Relaxed point defects in PtSiSb (Pbca)

Each is one defect in a periodic cell, named by the atoms that it adds and removes. Nearby atoms may have rearranged, and its site needn't be the most stable one. Unless it was free, the lattice is the bulk crystal's, which may come from another functional.

Si in place of one Pt atom (Pt31Sb32Si33, charge -1, atomic moments summing to 0.6 μB), relaxed in r2SCAN:
96
Lattice="0 -12.7507 0 0 -6.3753 11.5517 -12.7151 -6.3753 0" pbc="T T T"
Si -5.439 -14.247 0.836
Si -10.461 -11.052 0.845
Si -11.806 -7.869 0.769
Si -5.447 -7.874 0.838
Si -4.108 -4.689 0.835
Si -10.389 -17.404 0.853
Si -11.812 -14.259 0.872
Si -4.081 -11.066 0.855
Si -12.651 -18.261 1.224
Pt -9.605 -15.163 1.25
Pt -12.646 -11.993 1.234
Pt -6.282 -12.002 1.232
Pt -9.623 -8.807 1.225
Pt -3.268 -8.798 1.232
Pt -6.299 -5.624 1.226
Pt -3.268 -2.436 1.209
Sb -7.098 -15.894 2.003
Sb -8.792 -12.7 2.008
Sb -2.441 -12.744 2.022
Sb -7.111 -9.534 2.002
Sb -8.815 -6.352 2.038
Sb -2.431 -6.338 1.997
Sb -0.739 -3.123 1.975
Sb -0.786 -9.473 2.091
Sb -11.94 -19.098 3.849
Sb -10.292 -15.878 3.795
Sb -3.925 -15.878 3.758
Sb -11.975 -12.689 3.79
Sb -5.613 -12.697 3.775
Sb -10.299 -9.507 3.764
Sb -3.936 -9.499 3.772
Sb -5.62 -6.325 3.762
Pt -6.427 -15.167 4.544
Pt -0.093 -15.175 4.511
Pt -3.108 -11.97 4.544
Pt -6.439 -8.787 4.546
Pt -3.105 -5.595 4.537
Pt -9.458 -18.34 4.595
Pt -9.465 -11.97 4.554
Pt -0.08 -8.786 4.572
Si -7.269 -17.423 4.924
Si -8.61 -14.235 4.913
Si -2.259 -14.238 4.906
Si -7.281 -11.042 4.91
Si -0.908 -11.05 4.919
Si -8.62 -7.861 4.917
Si -2.264 -7.864 4.904
Si -0.918 -4.66 4.932
Si -11.797 -20.833 6.615
Si -4.088 -17.633 6.629
Si -11.778 -14.45 6.629
Si -5.424 -14.452 6.631
Si -10.456 -11.263 6.643
Si -4.094 -11.261 6.632
Si -5.435 -8.073 6.629
Si -10.454 -17.637 6.667
Pt -9.602 -19.904 7.021
Pt -12.63 -16.701 7.016
Pt -6.266 -16.702 6.996
Pt -9.596 -13.519 7.006
Pt -3.241 -13.523 6.997
Pt -12.627 -10.342 7.024
Pt -6.277 -10.332 6.999
Pt -3.249 -7.147 6.986
Sb -0.742 -6.433 7.732
Sb -7.092 -19.168 7.774
Sb -8.776 -15.995 7.777
Sb -2.415 -16.001 7.775
Sb -7.089 -12.8 7.768
Sb -0.727 -12.806 7.767
Sb -8.784 -9.624 7.774
Sb -2.423 -9.621 7.765
Sb -3.913 -19.169 9.535
Sb -11.949 -16.022 9.534
Sb -5.597 -15.978 9.547
Sb -3.915 -12.797 9.545
Sb -5.611 -9.604 9.542
Sb -11.986 -22.385 9.588
Sb -10.278 -19.177 9.563
Sb -10.287 -12.804 9.555
Pt -0.072 -7.187 10.21
Pt -9.454 -23.071 10.315
Pt -6.419 -19.881 10.312
Pt -9.446 -16.709 10.313
Pt -3.093 -16.714 10.311
Pt -6.427 -13.504 10.311
Pt -0.072 -13.523 10.33
Pt -3.102 -10.331 10.306
Si -8.606 -20.822 10.711
Si -0.917 -17.695 10.669
Si -7.264 -17.631 10.7
Si -8.609 -14.454 10.702
Si -2.259 -14.459 10.702
Si -7.276 -11.256 10.698
Si -0.913 -11.267 10.693
Si -2.247 -8.076 10.678

Sb in place of one Pt atom (Pt31Sb33Si32, charge +1), relaxed in r2SCAN:
96
Lattice="0 -12.7507 0 0 -6.3753 11.5517 -12.7151 -6.3753 0" pbc="T T T"
Si -11.785 -8.117 0.661
Si -10.205 -17.415 0.842
Si -5.46 -14.261 0.831
Si -10.451 -11.089 0.849
Si -4.131 -11.021 0.809
Si -5.456 -7.872 0.835
Si -4.117 -4.697 0.827
Si -11.8 -14.252 0.873
Sb -12.673 -18.327 1.211
Pt -12.648 -12.003 1.239
Pt -6.291 -12.004 1.228
Pt -9.601 -8.848 1.223
Pt -3.287 -8.789 1.225
Pt -6.297 -5.627 1.229
Pt -3.279 -2.449 1.205
Pt -9.599 -15.167 1.254
Sb -7.095 -15.905 2.017
Sb -2.619 -12.76 2.03
Sb -8.783 -12.712 2.023
Sb -7.096 -9.544 2.014
Sb -2.438 -6.335 2.004
Sb -0.769 -3.164 1.989
Sb -0.82 -9.35 2.131
Sb -8.774 -6.406 2.076
Sb -10.295 -15.877 3.805
Sb -3.928 -15.881 3.769
Sb -11.967 -12.684 3.802
Sb -5.623 -12.698 3.783
Sb -10.292 -9.51 3.768
Sb -3.936 -9.494 3.774
Sb -5.616 -6.325 3.769
Sb -11.935 -19.099 4.022
Pt -6.424 -15.164 4.549
Pt -0.095 -15.188 4.496
Pt -3.106 -5.595 4.538
Pt -9.445 -18.33 4.613
Pt -9.459 -11.968 4.56
Pt -3.101 -11.96 4.55
Pt -6.431 -8.785 4.553
Pt -0.083 -8.771 4.604
Si -7.261 -17.417 4.925
Si -8.607 -14.234 4.917
Si -2.255 -14.243 4.909
Si -7.283 -11.033 4.915
Si -8.611 -7.862 4.927
Si -2.272 -7.857 4.918
Si -0.917 -4.665 4.928
Si -0.917 -11.031 4.957
Si -11.792 -20.813 6.613
Si -4.096 -17.626 6.624
Si -5.421 -14.44 6.63
Si -10.451 -11.254 6.639
Si -4.096 -11.252 6.634
Si -5.431 -8.064 6.633
Si -10.45 -17.627 6.683
Si -11.765 -14.436 6.656
Pt -9.589 -19.896 7.028
Pt -12.631 -16.679 7.043
Pt -6.267 -16.691 6.997
Pt -9.587 -13.51 7.01
Pt -3.239 -13.509 6.988
Pt -12.618 -10.324 7.01
Pt -6.274 -10.322 6.998
Pt -3.25 -7.134 6.997
Sb -2.423 -15.981 7.741
Sb -0.749 -6.399 7.728
Sb -7.085 -19.157 7.777
Sb -8.768 -15.986 7.786
Sb -7.083 -12.788 7.767
Sb -0.727 -12.791 7.774
Sb -8.773 -9.614 7.76
Sb -2.432 -9.609 7.774
Sb -11.947 -22.345 9.55
Sb -3.931 -19.165 9.53
Sb -5.62 -15.97 9.537
Sb -10.265 -12.806 9.547
Sb -3.917 -12.796 9.535
Sb -5.61 -9.6 9.537
Sb -10.273 -19.182 9.564
Sb -11.949 -16.051 9.56
Pt -0.065 -7.184 10.234
Pt -9.433 -23.07 10.293
Pt -6.419 -19.884 10.312
Pt -9.44 -16.718 10.317
Pt -3.124 -16.693 10.267
Pt -6.424 -13.501 10.309
Pt -0.073 -13.524 10.333
Pt -3.109 -10.333 10.308
Si -0.966 -17.667 10.407
Si -8.598 -20.816 10.711
Si -7.265 -17.639 10.695
Si -8.595 -14.462 10.7
Si -2.267 -14.451 10.698
Si -7.259 -11.256 10.691
Si -0.932 -11.284 10.709
Si -2.265 -8.087 10.667

Sb in place of one Pt atom (Pt31Sb33Si32, charge +3), relaxed in r2SCAN:
96
Lattice="0 -12.7507 0 0 -6.3753 11.5517 -12.7151 -6.3753 0" pbc="T T T"
Si -11.775 -8.201 0.668
Si -10.182 -17.417 0.848
Si -5.461 -14.259 0.823
Si -11.761 -14.226 0.837
Si -10.444 -11.095 0.844
Si -4.133 -11.033 0.808
Si -5.451 -7.87 0.836
Si -4.125 -4.694 0.823
Pt -9.587 -15.161 1.243
Pt -12.65 -12.002 1.233
Pt -6.293 -12.004 1.225
Pt -9.585 -8.856 1.227
Pt -3.281 -8.807 1.215
Pt -6.293 -5.629 1.229
Pt -3.286 -2.455 1.218
Sb -12.637 -18.383 1.276
Sb -7.089 -15.906 2.015
Sb -2.633 -12.772 2.037
Sb -8.775 -12.713 2.025
Sb -7.086 -9.547 2.012
Sb -2.448 -6.333 2.002
Sb -0.789 -3.184 2.025
Sb -0.805 -9.294 2.092
Sb -8.758 -6.417 2.07
Sb -10.274 -15.872 3.793
Sb -3.939 -15.89 3.776
Sb -11.959 -12.691 3.787
Sb -5.634 -12.702 3.779
Sb -10.28 -9.517 3.774
Sb -3.944 -9.503 3.768
Sb -5.623 -6.327 3.769
Sb -11.938 -19.114 4.049
Pt -0.092 -15.204 4.536
Pt -6.431 -8.791 4.549
Pt -3.114 -5.605 4.542
Pt -9.446 -18.333 4.593
Pt -6.426 -15.163 4.551
Pt -9.459 -11.973 4.562
Pt -3.112 -11.971 4.552
Pt -0.075 -8.78 4.588
Si -7.267 -17.411 4.919
Si -2.268 -14.255 4.924
Si -8.599 -14.229 4.92
Si -7.286 -11.036 4.92
Si -8.605 -7.864 4.92
Si -2.278 -7.867 4.914
Si -0.93 -4.69 4.928
Si -0.949 -11.027 4.951
Si -11.783 -20.826 6.648
Si -4.109 -17.635 6.624
Si -5.425 -14.441 6.633
Si -10.457 -11.257 6.64
Si -4.106 -11.258 6.64
Si -5.431 -8.073 6.629
Si -10.447 -17.625 6.674
Si -11.756 -14.446 6.656
Pt -9.589 -19.898 7.01
Pt -12.639 -16.685 7.025
Pt -6.278 -16.692 6.996
Pt -9.592 -13.512 7.011
Pt -3.244 -13.508 6.996
Pt -12.633 -10.325 7.009
Pt -6.279 -10.323 6.996
Pt -3.251 -7.146 6.998
Sb -2.444 -15.98 7.739
Sb -0.755 -6.408 7.738
Sb -7.084 -19.161 7.766
Sb -8.77 -15.981 7.782
Sb -7.084 -12.787 7.771
Sb -0.735 -12.792 7.773
Sb -8.772 -9.617 7.756
Sb -2.44 -9.616 7.777
Sb -11.925 -22.312 9.536
Sb -10.271 -19.158 9.549
Sb -3.936 -19.162 9.533
Sb -5.625 -15.965 9.529
Sb -3.917 -12.782 9.54
Sb -5.612 -9.593 9.533
Sb -11.96 -16.022 9.556
Sb -10.248 -12.791 9.556
Pt -9.43 -23.06 10.294
Pt -6.42 -19.875 10.304
Si -0.982 -17.637 10.324
Pt -9.443 -16.703 10.314
Pt -3.128 -16.682 10.278
Pt -6.417 -13.499 10.307
Pt -0.068 -13.503 10.321
Pt -3.106 -10.316 10.313
Pt -0.058 -7.126 10.318
Si -8.595 -20.806 10.7
Si -7.269 -17.634 10.695
Si -8.584 -14.456 10.704
Si -2.262 -14.438 10.69
Si -7.255 -11.252 10.691
Si -0.935 -11.265 10.713
Si -2.272 -8.068 10.7

Sb in place of one Pt atom (Pt31Sb33Si32, charge -1), loosely relaxed in r2SCAN:
96
Lattice="0 -12.7507 0 0 -6.3753 11.5517 -12.7151 -6.3753 0" pbc="T T T"
Si -11.806 -7.981 0.664
Si -5.449 -14.243 0.828
Si -10.459 -11.055 0.84
Si -4.108 -11.053 0.844
Si -5.459 -7.874 0.834
Si -4.109 -4.699 0.83
Si -10.184 -17.375 0.889
Si -11.787 -14.233 0.865
Pt -12.646 -11.987 1.229
Pt -6.295 -11.991 1.223
Pt -9.618 -8.818 1.215
Pt -3.29 -8.793 1.219
Pt -6.289 -5.627 1.227
Pt -3.282 -2.445 1.191
Sb -12.588 -18.29 1.348
Pt -9.574 -15.113 1.253
Sb -7.089 -15.887 2
Sb -8.782 -12.675 2.022
Sb -7.114 -9.531 2.003
Sb -2.427 -6.337 1.999
Sb -0.752 -3.124 1.964
Sb -2.58 -12.782 2.07
Sb -0.826 -9.327 2.115
Sb -8.765 -6.398 2.079
Sb -3.938 -15.895 3.746
Sb -10.292 -15.877 3.795
Sb -11.963 -12.681 3.789
Sb -5.625 -12.691 3.774
Sb -10.308 -9.5 3.753
Sb -3.958 -9.503 3.764
Sb -5.612 -6.326 3.763
Sb -11.943 -19.086 4.061
Pt -6.429 -15.159 4.541
Pt -0.102 -15.184 4.497
Pt -6.45 -8.784 4.545
Pt -3.099 -5.601 4.531
Pt -9.444 -18.326 4.617
Pt -9.463 -11.957 4.56
Pt -3.131 -11.958 4.572
Pt -0.086 -8.793 4.575
Si -7.256 -17.417 4.923
Si -8.614 -14.229 4.905
Si -2.275 -14.246 4.9
Si -7.283 -11.031 4.924
Si -8.627 -7.865 4.925
Si -2.277 -7.872 4.902
Si -0.915 -4.664 4.926
Si -0.95 -11.025 4.964
Si -11.799 -20.831 6.626
Si -4.084 -17.637 6.625
Si -5.429 -14.45 6.631
Si -11.77 -14.448 6.612
Si -10.451 -11.249 6.646
Si -5.443 -8.076 6.626
Si -10.445 -17.621 6.692
Si -4.098 -11.265 6.661
Pt -9.601 -19.897 7.028
Pt -12.628 -16.683 7.028
Pt -6.26 -16.702 6.993
Pt -9.596 -13.511 6.998
Pt -3.244 -13.533 6.996
Pt -12.627 -10.333 7.018
Pt -6.273 -10.331 7.01
Pt -3.258 -7.155 6.977
Sb -0.751 -6.438 7.683
Sb -7.091 -19.165 7.773
Sb -8.761 -15.978 7.778
Sb -2.413 -16.005 7.77
Sb -7.095 -12.796 7.769
Sb -0.734 -12.805 7.766
Sb -8.774 -9.613 7.773
Sb -2.421 -9.619 7.773
Sb -3.917 -19.174 9.523
Sb -11.941 -16.056 9.515
Sb -5.591 -15.976 9.542
Sb -10.294 -12.814 9.542
Sb -3.924 -12.797 9.54
Sb -5.609 -9.603 9.547
Sb -11.972 -22.39 9.592
Sb -10.286 -19.18 9.557
Pt -0.075 -7.23 10.134
Pt -9.438 -23.071 10.308
Pt -6.418 -19.879 10.308
Pt -9.44 -16.721 10.304
Pt -3.091 -16.728 10.303
Pt -6.434 -13.505 10.309
Pt -0.078 -13.53 10.329
Pt -3.102 -10.337 10.307
Si -0.932 -17.749 10.554
Si -8.602 -20.814 10.7
Si -7.26 -17.628 10.687
Si -8.614 -14.457 10.692
Si -2.269 -14.464 10.688
Si -7.267 -11.26 10.697
Si -0.914 -11.274 10.689
Si -2.244 -8.083 10.657

Sb in place of one Pt atom (Pt31Sb33Si32, charge +2, atomic moments summing to 0.6 μB), relaxed in r2SCAN:
96
Lattice="0 -12.7507 0 0 -6.3753 11.5517 -12.7151 -6.3753 0" pbc="T T T"
Si -11.781 -8.159 0.674
Si -10.194 -17.417 0.842
Si -5.461 -14.261 0.827
Si -10.449 -11.093 0.847
Si -4.129 -11.029 0.809
Si -5.453 -7.871 0.834
Si -4.122 -4.698 0.826
Si -11.783 -14.242 0.854
Sb -12.643 -18.384 1.247
Pt -9.594 -15.166 1.247
Pt -12.649 -12.006 1.237
Pt -6.29 -12.004 1.227
Pt -9.592 -8.855 1.226
Pt -3.284 -8.798 1.22
Pt -6.297 -5.63 1.228
Pt -3.283 -2.454 1.212
Sb -7.093 -15.907 2.013
Sb -2.624 -12.769 2.034
Sb -8.779 -12.714 2.024
Sb -7.09 -9.545 2.012
Sb -2.443 -6.337 2.003
Sb -0.779 -3.178 2.009
Sb -0.811 -9.331 2.107
Sb -8.768 -6.412 2.073
Sb -10.284 -15.875 3.798
Sb -3.933 -15.888 3.773
Sb -11.962 -12.688 3.795
Sb -5.63 -12.7 3.781
Sb -10.286 -9.513 3.772
Sb -3.94 -9.498 3.769
Sb -5.62 -6.324 3.769
Sb -11.941 -19.101 4.044
Pt -6.425 -15.165 4.548
Pt -0.092 -15.194 4.518
Pt -3.11 -5.6 4.541
Pt -9.447 -18.331 4.603
Pt -9.459 -11.97 4.561
Pt -3.108 -11.964 4.551
Pt -6.431 -8.786 4.55
Pt -0.078 -8.774 4.595
Si -7.265 -17.414 4.922
Si -8.603 -14.232 4.918
Si -2.261 -14.248 4.915
Si -7.284 -11.033 4.917
Si -8.608 -7.862 4.924
Si -2.274 -7.861 4.914
Si -0.924 -4.677 4.924
Si -0.938 -11.023 4.957
Si -11.788 -20.815 6.632
Si -4.103 -17.63 6.625
Si -5.424 -14.441 6.63
Si -10.453 -11.253 6.638
Si -4.101 -11.254 6.637
Si -5.43 -8.067 6.63
Si -10.448 -17.624 6.68
Si -11.761 -14.44 6.657
Pt -9.589 -19.895 7.02
Pt -12.635 -16.677 7.036
Pt -6.274 -16.692 6.996
Pt -9.59 -13.51 7.011
Pt -3.243 -13.508 6.99
Pt -12.626 -10.318 7.005
Pt -6.276 -10.32 6.996
Pt -3.249 -7.14 6.997
Sb -2.434 -15.978 7.74
Sb -0.752 -6.396 7.731
Sb -7.086 -19.16 7.772
Sb -8.769 -15.982 7.785
Sb -7.083 -12.786 7.767
Sb -0.734 -12.788 7.774
Sb -8.772 -9.614 7.757
Sb -2.435 -9.611 7.778
Sb -11.937 -22.329 9.542
Sb -3.934 -19.163 9.531
Sb -5.621 -15.968 9.533
Sb -3.916 -12.788 9.536
Sb -5.611 -9.597 9.535
Sb -10.272 -19.168 9.557
Sb -11.954 -16.035 9.561
Sb -10.255 -12.797 9.552
Pt -9.431 -23.063 10.291
Pt -6.42 -19.879 10.308
Pt -9.442 -16.71 10.316
Pt -3.125 -16.688 10.273
Pt -6.421 -13.5 10.306
Pt -0.07 -13.513 10.326
Pt -3.108 -10.324 10.312
Pt -0.061 -7.156 10.277
Si -0.976 -17.658 10.36
Si -8.597 -20.811 10.704
Si -7.267 -17.636 10.696
Si -8.59 -14.458 10.703
Si -2.265 -14.444 10.694
Si -7.257 -11.255 10.69
Si -0.933 -11.274 10.713
Si -2.269 -8.078 10.686

Sb in place of one Pt atom (Pt31Sb33Si32, charge +4, atomic moments summing to 0.6 μB), relaxed in r2SCAN:
96
Lattice="0 -12.7507 0 0 -6.3753 11.5517 -12.7151 -6.3753 0" pbc="T T T"
Si -11.771 -8.201 0.679
Si -10.17 -17.408 0.847
Si -5.463 -14.265 0.819
Si -11.748 -14.214 0.827
Si -10.449 -11.095 0.84
Si -4.152 -11.015 0.789
Si -5.448 -7.869 0.836
Si -4.128 -4.691 0.822
Pt -9.585 -15.158 1.24
Pt -12.652 -12.002 1.234
Pt -6.295 -12.006 1.222
Pt -9.582 -8.856 1.226
Pt -3.279 -8.809 1.219
Pt -6.293 -5.631 1.233
Pt -3.282 -2.456 1.224
Sb -12.632 -18.373 1.258
Sb -7.088 -15.913 2.016
Sb -2.688 -12.768 2.046
Sb -8.78 -12.709 2.021
Sb -7.081 -9.545 2.009
Sb -2.454 -6.328 2.003
Sb -0.785 -3.185 2.036
Sb -0.805 -9.273 2.093
Sb -8.755 -6.422 2.059
Sb -10.267 -15.866 3.79
Sb -3.939 -15.894 3.782
Sb -11.956 -12.694 3.785
Sb -5.641 -12.709 3.782
Sb -10.279 -9.52 3.776
Sb -3.94 -9.5 3.773
Sb -5.624 -6.331 3.776
Sb -11.948 -19.117 4.057
Pt -0.089 -15.2 4.549
Pt -6.429 -8.794 4.548
Pt -3.115 -5.61 4.544
Pt -9.448 -18.341 4.573
Pt -6.425 -15.169 4.552
Pt -9.457 -11.978 4.56
Pt -3.118 -11.972 4.556
Pt -0.077 -8.775 4.59
Si -7.272 -17.413 4.919
Si -2.27 -14.259 4.932
Si -8.593 -14.229 4.927
Si -7.287 -11.036 4.924
Si -0.967 -11.017 4.948
Si -8.603 -7.872 4.923
Si -2.278 -7.866 4.924
Si -0.933 -4.693 4.924
Si -4.113 -17.643 6.626
Si -5.425 -14.445 6.634
Si -10.456 -11.261 6.638
Si -4.11 -11.26 6.643
Si -5.429 -8.076 6.631
Si -11.781 -20.832 6.666
Si -10.439 -17.627 6.662
Si -11.749 -14.45 6.658
Pt -9.588 -19.896 7.005
Pt -12.635 -16.695 7.011
Pt -6.28 -16.698 6.997
Pt -9.588 -13.513 7.012
Pt -3.246 -13.508 7
Pt -12.636 -10.331 7.004
Pt -6.28 -10.324 6.996
Pt -3.25 -7.149 7.006
Sb -2.45 -15.982 7.736
Sb -0.751 -6.412 7.74
Sb -7.084 -19.167 7.767
Sb -8.767 -15.981 7.779
Sb -7.08 -12.787 7.773
Sb -0.739 -12.792 7.78
Sb -8.772 -9.617 7.753
Sb -2.438 -9.622 7.781
Sb -11.92 -22.308 9.53
Sb -10.267 -19.157 9.545
Sb -3.934 -19.163 9.538
Sb -11.96 -16.026 9.545
Sb -5.63 -15.961 9.527
Sb -3.915 -12.776 9.545
Sb -5.609 -9.592 9.532
Sb -10.239 -12.789 9.557
Pt -9.427 -23.055 10.292
Pt -6.418 -19.874 10.303
Si -0.984 -17.63 10.306
Pt -9.445 -16.699 10.313
Pt -3.129 -16.678 10.275
Pt -6.413 -13.498 10.309
Pt -0.066 -13.501 10.32
Pt -3.104 -10.312 10.318
Pt -0.051 -7.125 10.325
Si -8.592 -20.803 10.695
Si -7.271 -17.634 10.692
Si -8.579 -14.455 10.704
Si -2.26 -14.435 10.689
Si -7.252 -11.252 10.69
Si -0.938 -11.266 10.716
Si -2.266 -8.067 10.704

Sb in place of one Si atom (Pt64Sb65Si63, charge +1), relaxed in r2SCAN:
192
Lattice="-12.7151 0 11.5517 -12.7151 0 -11.5517 0 -12.7507 11.5517" pbc="T T T"
Pt -12.785 -2.436 -7.007
Si -14.972 -1.503 -6.632
Si -10.451 -4.883 -4.919
Si -18.147 -1.688 -4.927
Si -11.776 -1.707 -4.927
Pt -12.635 -3.949 -4.544
Pt -15.965 -0.767 -4.546
Pt -9.595 -0.765 -4.544
Sb -13.448 -6.415 -3.78
Sb -15.147 -3.234 -3.774
Sb -8.789 -3.233 -3.776
Sb -13.459 -0.098 -3.761
Sb -19.807 -0.037 -3.775
Sb -7.088 -0.043 -3.776
Sb -11.969 -9.602 -2.001
Sb -16.623 -6.41 -1.997
Sb -10.269 -6.411 -2
Sb -18.321 -3.222 -1.994
Sb -11.964 -3.227 -1.997
Sb -5.612 -3.226 -1.998
Sb -22.988 -0.035 -1.998
Sb -16.631 -0.04 -1.998
Sb -10.271 -0.038 -1.997
Sb -3.914 -0.037 -1.999
Pt -12.781 -7.131 -1.237
Pt -15.814 -3.942 -1.228
Pt -9.456 -3.942 -1.231
Pt -19.139 -0.755 -1.228
Pt -12.784 -0.763 -1.223
Pt -6.424 -0.758 -1.23
Si -14.965 -8.068 -0.857
Si -13.63 -4.88 -0.863
Si -7.273 -4.879 -0.853
Si -8.607 -1.692 -0.851
Si -21.324 -1.681 -0.845
Si -14.969 -1.693 -0.845
Si -10.458 -11.063 0.849
Si -11.783 -7.869 0.841
Si -10.454 -4.685 0.849
Si -18.15 -7.871 0.861
Si -16.814 -4.684 0.854
Si -4.099 -4.684 0.854
Si -24.507 -1.496 0.858
Si -18.149 -1.496 0.858
Si -11.79 -1.5 0.861
Si -5.434 -1.496 0.855
Pt -12.644 -11.996 1.225
Pt -15.968 -8.81 1.225
Pt -9.604 -8.81 1.232
Pt -18.997 -5.618 1.233
Pt -12.641 -5.618 1.22
Pt -6.282 -5.62 1.232
Pt -22.321 -2.431 1.236
Pt -15.965 -2.435 1.235
Pt -9.605 -2.435 1.231
Pt -3.249 -2.434 1.229
Sb -13.459 -9.527 1.948
Sb -15.153 -6.34 1.996
Sb -8.791 -6.339 1.996
Sb -13.455 -3.154 2
Sb -7.096 -3.15 1.998
Sb -19.812 -3.15 2
Sb -11.971 -12.721 3.769
Sb -16.654 -9.54 3.764
Sb -10.277 -9.526 3.772
Sb -18.335 -6.338 3.779
Sb -11.969 -6.322 3.751
Sb -5.614 -6.339 3.777
Sb -22.988 -3.148 3.779
Sb -16.632 -3.148 3.78
Sb -10.272 -3.14 3.776
Sb -3.919 -3.149 3.774
Pt -15.831 -12.007 4.539
Pt -9.464 -11.994 4.547
Pt -19.15 -8.81 4.541
Pt -12.839 -8.849 4.457
Pt -6.423 -8.813 4.538
Pt -22.178 -5.618 4.546
Pt -15.821 -5.62 4.547
Pt -9.452 -5.608 4.545
Pt -3.105 -5.618 4.544
Pt -19.142 -2.433 4.544
Pt -12.784 -2.432 4.546
Pt -6.428 -2.431 4.544
Si -13.654 -11.092 4.907
Si -7.279 -11.062 4.923
Si -21.33 -7.871 4.919
Si -15.007 -7.884 4.895
Si -8.592 -7.858 4.916
Si -19.995 -4.683 4.925
Si -13.634 -4.681 4.922
Si -7.27 -4.677 4.922
Si -0.922 -4.686 4.926
Si -21.325 -1.496 4.919
Si -14.969 -1.493 4.917
Si -8.611 -1.489 4.921
Si -16.823 -11.268 6.624
Si -10.457 -11.277 6.636
Si -4.092 -11.254 6.631
Si -24.5 -8.068 6.627
Si -18.158 -8.073 6.624
Si -5.409 -8.085 6.616
Si -16.817 -4.878 6.625
Si -4.088 -4.879 6.628
Si -10.417 -4.835 6.63
Si -18.144 -1.691 6.624
Si -11.783 -1.68 6.624
Sb -11.828 -8.002 6.686
Pt -12.686 -10.427 7.017
Pt -19 -10.323 7.004
Pt -6.277 -10.324 7.006
Pt -22.316 -7.134 7.006
Pt -15.981 -7.14 7.005
Pt -9.464 -7.061 7.042
Pt -3.239 -7.135 7.003
Pt -18.995 -3.942 7.007
Pt -12.63 -3.927 7.012
Pt -6.271 -3.936 7.009
Pt -15.96 -0.753 7.005
Pt -9.599 -0.75 7.007
Sb -21.505 -9.602 7.775
Sb -15.17 -9.623 7.772
Sb -8.772 -9.603 7.779
Sb -2.43 -9.603 7.773
Sb -19.81 -6.412 7.775
Sb -7.016 -6.402 7.787
Sb -15.16 -3.213 7.773
Sb -8.771 -3.204 7.79
Sb -13.449 -0.034 7.775
Sb -13.594 -6.265 7.895
Sb -18.334 -9.604 9.553
Sb -11.977 -9.619 9.59
Sb -5.612 -9.602 9.554
Sb -16.642 -6.416 9.565
Sb -10.246 -6.395 9.582
Sb -11.96 -3.217 9.56
Pt -22.175 -10.317 10.321
Pt -15.823 -10.319 10.321
Pt -9.456 -10.316 10.32
Pt -3.103 -10.317 10.316
Pt -19.144 -7.134 10.323
Pt -12.778 -7.134 10.337
Pt -6.417 -7.132 10.329
Pt -15.816 -3.943 10.32
Pt -9.451 -3.932 10.331
Pt -12.782 -0.755 10.322
Si -19.992 -11.256 10.7
Si -13.651 -11.273 10.707
Si -7.273 -11.257 10.695
Si -0.919 -11.258 10.687
Si -21.326 -8.068 10.699
Si -14.967 -8.071 10.709
Si -8.6 -8.067 10.712
Si -13.625 -4.86 10.72
Si -7.267 -4.874 10.704
Si -14.967 -1.691 10.7
Si -16.818 -11.061 12.406
Si -10.457 -11.061 12.405
Si -4.104 -11.062 12.397
Si -18.15 -7.872 12.408
Si -11.791 -7.872 12.423
Si -10.453 -4.681 12.413
Pt -19 -11.996 12.784
Pt -12.642 -11.998 12.784
Pt -6.287 -11.996 12.781
Pt -15.966 -8.811 12.784
Pt -9.607 -8.812 12.786
Pt -12.639 -5.619 12.788
Sb -2.442 -12.715 13.545
Sb -19.811 -9.527 13.548
Sb -7.098 -9.528 13.549
Sb -21.51 -12.713 13.552
Sb -15.154 -12.715 13.552
Sb -8.797 -12.716 13.55
Sb -13.456 -9.529 13.554
Sb -15.151 -6.34 13.551
Sb -8.791 -6.34 13.553
Sb -13.455 -3.149 13.552
Sb -18.33 -12.714 15.33
Sb -11.972 -12.713 15.33
Sb -5.623 -12.716 15.325
Sb -16.63 -9.524 15.328
Sb -10.277 -9.523 15.331
Sb -11.974 -6.338 15.333
Pt -15.819 -11.992 16.098
Pt -9.465 -11.991 16.097
Pt -12.786 -8.808 16.096
Si -13.635 -11.059 16.476
Si -7.282 -11.06 16.473
Si -14.968 -7.87 16.469
Si -10.452 -11.252 18.182
Pt -12.636 -10.318 18.558
